Relaxed structures: P42/mnm MgH2(110) on P-4m2 InGaAs2(100) [zincblende (110)]

4 cells of MgH2(110) on 3 of InGaAs2(100), with [001] along [001]; the film is strained by −0.8% and −2.0% in the plane and +0.2% along its normal. The learned potential PET-MAD placed the film on the substrate, for up to three pairs of terminations. DFT then relaxed up to 6 Å on each side of the interface, with the rest of the substrate held and the rest of the film rigid, and the same atoms of each slab alone.

The strained slab of P42/mnm MgH2(110) alone (96 H and 48 Mg atoms), relaxed in r2SCAN+rVV10:
144
Lattice="0 5.929 0 -12.3861 0 0 0 0 32" pbc="T T F"
H -2.113 3.071 6.749
H -8.401 0.106 6.763
H -2.196 0.107 6.759
H -8.311 3.07 6.752
H -6.217 1.573 7.792
H -0.022 1.572 7.791
H -6.218 4.57 7.791
H -0.022 4.57 7.792
Mg -8.181 1.589 7.861
Mg -1.986 1.59 7.857
Mg -8.182 4.552 7.86
Mg -1.987 4.553 7.857
Mg -11.229 0.106 8.208
Mg -5.039 0.107 8.207
H -10.084 1.609 8.17
H -3.892 1.609 8.159
Mg -11.288 3.071 8.22
Mg -5.095 3.072 8.218
H -10.085 4.532 8.169
H -3.892 4.535 8.159
H -8.073 0.106 9.255
H -1.877 0.107 9.254
H -8.037 3.071 9.255
H -1.839 3.071 9.253
H -11.352 0.107 10.05
H -5.157 0.107 10.049
H -11.365 3.071 10.058
H -5.169 3.072 10.056
Mg -8.168 0.107 11.185
Mg -1.975 0.107 11.184
H -9.399 1.592 11.205
H -3.206 1.592 11.205
Mg -8.163 3.071 11.185
Mg -1.97 3.071 11.184
H -9.399 4.551 11.205
H -3.206 4.551 11.205
Mg -11.282 1.588 11.302
H -6.966 1.587 11.293
Mg -5.088 1.589 11.302
H -0.773 1.587 11.292
Mg -11.282 4.554 11.302
H -6.966 4.556 11.293
Mg -5.088 4.554 11.302
H -0.773 4.556 11.292
H -11.274 0.107 12.483
H -5.081 0.107 12.483
H -11.274 3.071 12.483
H -5.081 3.071 12.483
H -8.178 0.108 13.169
H -1.985 0.108 13.169
H -8.178 3.073 13.169
H -1.985 3.073 13.169
Mg -11.276 0.109 14.409
Mg -5.083 0.109 14.409
H -10.064 1.585 14.404
Mg -8.179 1.593 14.41
H -6.293 1.597 14.413
H -3.871 1.585 14.404
Mg -1.986 1.593 14.41
H -0.1 1.597 14.413
Mg -11.276 3.073 14.409
Mg -5.083 3.073 14.409
H -10.064 4.55 14.404
H -3.871 4.55 14.404
Mg -8.179 4.558 14.41
H -6.293 4.561 14.413
Mg -1.986 4.558 14.41
H -0.1 4.561 14.413
H -8.178 0.107 15.649
H -1.984 0.107 15.649
H -8.178 3.071 15.649
H -1.984 3.071 15.649
H -11.275 0.108 16.334
H -5.082 0.108 16.334
H -11.275 3.073 16.334
H -5.082 3.073 16.334
Mg -8.18 0.109 17.575
Mg -1.987 0.109 17.575
Mg -11.275 1.593 17.576
H -9.39 1.597 17.578
H -6.968 1.585 17.569
Mg -5.082 1.593 17.576
H -3.197 1.597 17.578
H -0.775 1.585 17.569
Mg -8.18 3.073 17.575
Mg -1.987 3.073 17.575
H -6.968 4.55 17.569
H -0.775 4.55 17.569
Mg -11.275 4.558 17.576
H -9.39 4.561 17.578
Mg -5.082 4.558 17.576
H -3.197 4.561 17.578
H -11.274 0.107 18.814
H -5.081 0.107 18.814
H -11.274 3.071 18.814
H -5.081 3.071 18.814
H -8.178 0.108 19.5
H -1.985 0.108 19.5
H -8.178 3.073 19.5
H -1.985 3.073 19.5
H -10.061 1.587 20.717
Mg -8.182 1.591 20.68
H -6.304 1.588 20.713
H -3.868 1.587 20.717
Mg -1.989 1.591 20.68
H -0.111 1.588 20.713
H -10.061 4.552 20.717
Mg -8.182 4.555 20.68
H -6.304 4.553 20.713
H -3.868 4.552 20.717
Mg -1.989 4.555 20.68
H -0.111 4.553 20.713
Mg -11.279 0.106 20.796
Mg -5.086 0.106 20.796
Mg -11.279 3.071 20.796
Mg -5.086 3.071 20.796
H -8.183 0.106 21.92
H -1.99 0.106 21.92
H -8.183 3.071 21.92
H -1.99 3.071 21.92
H -11.268 0.102 22.712
H -5.075 0.102 22.712
H -11.268 3.066 22.712
H -5.075 3.066 22.712
Mg -8.182 0.109 23.758
Mg -1.989 0.109 23.758
Mg -8.182 3.073 23.758
Mg -1.989 3.073 23.758
H -9.351 1.591 23.99
H -7.014 1.59 23.994
H -3.158 1.591 23.99
H -0.821 1.59 23.994
H -9.351 4.555 23.99
H -7.014 4.554 23.994
H -3.158 4.555 23.99
H -0.821 4.554 23.994
Mg -11.279 1.589 24.137
Mg -5.086 1.589 24.137
Mg -11.279 4.553 24.137
Mg -5.086 4.553 24.137
H -11.277 0.106 25.244
H -5.084 0.106 25.244
H -11.277 3.07 25.244
H -5.084 3.07 25.244

The interface (36 As, 18 Ga, 96 H, 18 In and 48 Mg atoms), relaxed in r2SCAN+rVV10:
216
Lattice="0 5.929 0 -12.3861 0 0 0 0 57.6" pbc="T T F"
As -8.261 1.472 7.189
As -4.133 1.472 7.189
As -0.004 1.472 7.189
Ga -10.325 2.571 7.958
Ga -6.197 2.571 7.958
Ga -2.068 2.571 7.958
In -8.256 0.029 9.424
In -4.128 0.029 9.424
In 0.001 0.029 9.424
As -10.323 4.346 9.618
As -6.194 4.346 9.618
As -2.065 4.346 9.618
As -12.384 1.565 11.594
As -8.255 1.565 11.594
As -4.127 1.565 11.594
Ga -10.32 2.944 11.66
Ga -6.191 2.944 11.66
Ga -2.063 2.944 11.66
In -8.257 0 13.695
In -4.129 0 13.695
In 0 0 13.695
As -10.322 4.327 13.695
As -6.193 4.327 13.695
As -2.064 4.327 13.695
As -8.257 1.602 15.76
As -4.129 1.602 15.76
As 0 1.602 15.76
Ga -10.322 2.965 15.76
Ga -6.193 2.965 15.76
Ga -2.064 2.965 15.76
In -8.257 0 17.824
In -4.129 0 17.824
In 0 0 17.824
As -10.322 4.327 17.824
As -6.193 4.327 17.824
As -2.064 4.327 17.824
As -8.257 1.602 19.889
As -4.129 1.602 19.889
As 0 1.602 19.889
Ga -10.322 2.965 19.889
Ga -6.193 2.965 19.889
Ga -2.064 2.965 19.889
In -8.257 0 21.953
In -4.129 0 21.953
In 0 0 21.953
As -10.322 4.327 21.953
As -6.193 4.327 21.953
As -2.064 4.327 21.953
As -8.257 1.602 24.017
As -4.129 1.602 24.017
As 0 1.602 24.017
Ga -10.322 2.965 24.017
Ga -6.193 2.965 24.017
Ga -2.064 2.965 24.017
As -10.377 4.362 26.009
In -8.246 5.868 26.006
In -0.078 0.016 26.104
In -4.099 0.054 26.145
As -6.144 4.33 26.067
As -2.096 4.283 26.142
As -8.291 1.682 27.974
Ga -10.392 2.979 28.026
Ga -6.194 2.971 28.136
As -0.032 1.59 28.21
As -4.139 1.588 28.304
Ga -2.07 3.013 28.312
In -8.336 5.59 29.48
In -12.246 5.719 30.1
As -10.251 4.065 30.166
In -4.251 5.663 30.194
As -6.389 4.144 30.268
As -2.033 4.27 30.452
H -11.622 0.526 31.865
H -4.567 0.465 31.949
H -4.626 3.502 32.201
H -11.882 3.448 32.314
H -9.15 1.984 32.842
Mg -7.814 3.504 32.898
H -6.695 1.922 33.039
H -9.124 4.991 32.952
H -2.839 1.963 33.128
Mg -1.535 3.469 33.119
Mg -11.127 2.002 33.197
Mg -4.734 2.019 33.226
Mg -11.102 4.909 33.212
H -6.688 5.037 33.245
Mg -7.958 0.531 33.388
Mg -4.755 4.893 33.383
H -2.882 4.935 33.392
Mg -1.777 0.489 33.539
H -0.558 1.861 33.605
H -0.543 5.06 33.598
H -10.83 0.501 34.4
H -4.815 0.544 34.49
H -10.852 3.455 34.502
H -4.889 3.41 34.607
H -7.941 3.444 35.054
H -7.986 0.515 35.214
H -1.76 3.443 35.186
H -1.879 0.506 35.347
Mg -11.017 0.497 36.424
H -12.233 1.965 36.414
Mg -7.938 1.997 36.447
Mg -11.026 3.46 36.42
H -9.813 4.947 36.445
Mg -7.936 4.924 36.427
H -12.235 4.955 36.408
H -6.062 4.962 36.42
Mg -4.826 0.504 36.459
H -9.816 1.975 36.457
H -6.065 1.961 36.459
H -3.642 1.983 36.509
Mg -1.748 1.997 36.469
Mg -4.85 3.454 36.47
H -3.648 4.939 36.473
Mg -1.753 4.92 36.451
H -7.945 0.495 37.69
H -1.752 0.495 37.69
H -7.945 3.459 37.69
H -1.752 3.459 37.69
H -11.041 0.496 38.376
H -4.849 0.496 38.376
H -11.041 3.461 38.376
H -4.849 3.461 38.376
Mg -7.947 0.497 39.616
Mg -1.754 0.497 39.616
Mg -11.042 1.981 39.617
H -9.157 1.985 39.62
H -6.735 1.973 39.611
Mg -4.849 1.981 39.617
H -2.964 1.985 39.62
H -0.542 1.973 39.611
Mg -7.947 3.461 39.616
Mg -1.754 3.461 39.616
Mg -11.042 4.946 39.617
H -9.157 4.949 39.62
H -6.735 4.938 39.611
Mg -4.849 4.946 39.617
H -2.964 4.949 39.62
H -0.542 4.938 39.611
H -11.041 0.495 40.856
H -4.848 0.495 40.856
H -11.041 3.459 40.856
H -4.848 3.459 40.856
H -7.945 0.496 41.541
H -1.752 0.496 41.541
H -7.945 3.461 41.541
H -1.752 3.461 41.541
Mg -11.043 0.497 42.782
Mg -4.85 0.497 42.782
H -12.253 1.985 42.785
H -9.831 1.973 42.776
Mg -7.946 1.981 42.782
H -6.06 1.985 42.785
H -3.638 1.973 42.776
Mg -1.752 1.981 42.782
Mg -11.043 3.461 42.782
Mg -4.85 3.461 42.782
H -12.253 4.949 42.785
H -9.831 4.938 42.776
Mg -7.946 4.946 42.782
H -6.06 4.949 42.785
H -3.638 4.938 42.776
Mg -1.752 4.946 42.782
H -7.945 0.495 44.021
H -1.752 0.495 44.021
H -7.945 3.459 44.021
H -1.752 3.459 44.021
H -11.041 0.496 44.707
H -4.849 0.496 44.707
H -11.041 3.461 44.707
H -4.849 3.461 44.707
Mg -11.046 1.979 45.887
H -9.168 1.976 45.919
H -6.732 1.975 45.924
Mg -4.853 1.979 45.887
H -2.975 1.976 45.919
H -0.538 1.975 45.924
Mg -11.046 4.943 45.887
H -9.168 4.941 45.919
H -6.732 4.94 45.924
Mg -4.853 4.943 45.887
H -2.975 4.941 45.919
H -0.538 4.94 45.924
Mg -7.949 0.494 46.003
Mg -1.756 0.494 46.003
Mg -7.949 3.459 46.003
Mg -1.756 3.459 46.003
H -11.046 0.494 47.127
H -4.853 0.494 47.127
H -11.046 3.459 47.127
H -4.853 3.459 47.127
H -7.938 0.49 47.919
H -1.745 0.49 47.919
H -7.938 3.454 47.919
H -1.745 3.454 47.919
Mg -11.046 0.497 48.965
Mg -4.852 0.497 48.965
Mg -11.046 3.461 48.965
Mg -4.852 3.461 48.965
H -12.214 1.979 49.197
H -9.878 1.978 49.201
H -6.021 1.979 49.197
H -3.685 1.978 49.201
H -12.214 4.944 49.197
H -9.878 4.942 49.201
H -6.021 4.944 49.197
H -3.685 4.942 49.201
Mg -7.949 1.977 49.344
Mg -1.756 1.977 49.344
Mg -7.949 4.941 49.344
Mg -1.756 4.941 49.344
H -7.947 0.494 50.451
H -1.754 0.494 50.451
H -7.947 3.458 50.451
H -1.754 3.458 50.451
